Relaxed crystal structures

CsPrCdTe3 (Cmcm), relaxed in r2SCAN:
{"group": "Cmcm", "cell": {"a": 4.644, "b": 17.089, "c": 12.185}, "sites": [["Cs", "4c", 0, 0.2524, 0.25], ["Pr", "4a", 0, 0, 0], ["Cd", "4c", 0, 0.5377, 0.25], ["Te", "4c", 0, 0.9354, 0.25], ["Te", "8f", 0, 0.375, 0.5546]]}

CsCd2AlTe4 (C2221), relaxed in r2SCAN:
{"group": "C222_1", "cell": {"a": 6.352, "b": 28.852, "c": 6.369}, "sites": [["Cs", "4a", 0.2396, 0, 0], ["Cd", "4b", 0, 0.133, 0.25], ["Cd", "4b", 0, 0.7498, 0.25], ["Al", "4b", 0, 0.3656, 0.25], ["Te", "8c", 0.2313, 0.4184, 0.0155], ["Te", "8c", 0.2372, 0.3089, 0.4864]]}

CsLaCd2Te4 (P3m1), relaxed in r2SCAN:
{"group": "P3m1", "cell": {"a": 4.692, "c": 16.573}, "sites": [["Cs", "1a", 0, 0, 0], ["Te", "1b", "1/3", "2/3", 0.1637], ["La", "1c", "2/3", "1/3", 0.2723], ["Te", "1a", 0, 0, 0.3776], ["Cd", "1a", 0, 0, 0.5493], ["Te", "1b", "1/3", "2/3", 0.6026], ["Cd", "1b", "1/3", "2/3", 0.7734], ["Te", "1c", "2/3", "1/3", 0.8339]]}

CsCd2AlTe4 (P2), relaxed in r2SCAN:
{"group": "P2", "cell": {"a": 6.676, "b": 6.696, "c": 8.434, "beta": 111.59}, "sites": [["Cs", "1d", 0.5, 0.75, 0.5], ["Al", "1a", 0, 0.0165, 0], ["Cd", "1a", 0, 0.5117, 0], ["Cd", "1c", 0.5, 0.0279, 0], ["Te", "2e", 0.3193, 0.2387, 0.2064], ["Te", "2e", 0.866, 0.7887, 0.198]]}

CsYCd2Te4 (P3m1), relaxed in r2SCAN:
{"group": "P3m1", "cell": {"a": 4.591, "c": 16.515}, "sites": [["Cs", "1a", 0, 0, 0], ["Te", "1b", "1/3", "2/3", 0.1663], ["Y", "1c", "2/3", "1/3", 0.268], ["Te", "1a", 0, 0, 0.3661], ["Cd", "1a", 0, 0, 0.5379], ["Te", "1b", "1/3", "2/3", 0.5962], ["Cd", "1b", "1/3", "2/3", 0.7672], ["Te", "1c", "2/3", "1/3", 0.8318]]}

CsLuCd3Te5 (P3m1), relaxed in r2SCAN:
{"group": "P3m1", "cell": {"a": 4.567, "c": 20.382}, "sites": [["Cs", "1b", "1/3", "2/3", 0], ["Te", "1c", "2/3", "1/3", 0.1391], ["Lu", "1b", "1/3", "2/3", 0.2197], ["Te", "1a", 0, 0, 0.2968], ["Cd", "1a", 0, 0, 0.4358], ["Te", "1b", "1/3", "2/3", 0.4846], ["Cd", "1b", "1/3", "2/3", 0.6235], ["Te", "1c", "2/3", "1/3", 0.6723], ["Cd", "1c", "2/3", "1/3", 0.8106], ["Te", "1a", 0, 0, 0.864]]}
